Hexagonal Ti2P4Te from first principles

Ti2P4Te was built from Ti2P4Se (P-6m2; itself a randomly generated crystal) by replacing Se by Te.

How was it computed?
PBEsol: plane-wave DFT (VASP), gave the structure
PET-OMAD-S: machine-learned potential, relaxed for itself
r2SCAN: meta-GGA DFT (VASP), at the PBEsol geometry

Computing times, on virtual CPUs of a shared server
Method | k-points | One run
PBEsol (VASP) | 10×10×4 | 4.1 min on 1 CPU
r2SCAN (VASP) | 10×10×4 | 4.3 min on 4 CPUs
PET-OMAD-S | n/a | under 1 s on 1 CPU
One run is the wall time to compute the 7-atom cell from scratch, at fixed geometry with those k-points, plus any analysis of its bands, orbitals and charges, which differs between methods.

A machine-learned potential finds that this structure, once disturbed, distorts and gains at least 486 meV per atom. The density of states is a broadened average over interpolated bands, and can be 20% or more from the value at the Fermi level itself. The formation energy's elemental references include orthorhombic P.

Where are the atoms?
The crystal is hexagonal (P-6m2). Its primitive cell in POSCAR format:
Ti2P4Te
1.0
4.3276 0 0
-2.1638 3.7478 0
0 0 10.3022
P Ti Te
4 2 1
Direct
0.3333 0.6667 0.2589
0.6667 0.3333 0
0.3333 0.6667 0.7411
0.3333 0.6667 0.5
0.6667 0.3333 0.2186
0.6667 0.3333 0.7814
0.6667 0.3333 0.5

What does the calculation predict?
Property | PBEsol | PET-OMAD-S | r2SCAN
Formation energy (eV/atom) | 0.056 | 0.044 | n/a
Volume per atom (Å³) | 23.87 | 23.81 | n/a
Bulk modulus (GPa) | n/a | 73 | n/a
Density of states at E_F (states/eV per atom) | 0.52 | n/a | 0.45

It has no band gap in PBEsol, and the states at the Fermi level are mainly Ti d and P p.

What is known of its stability?
At 0 K, PET-OMAD-S finds it unstable, with imaginary vibration at the zone centre (down to 145i cm⁻¹). In PBEsol it is unstable against its elements.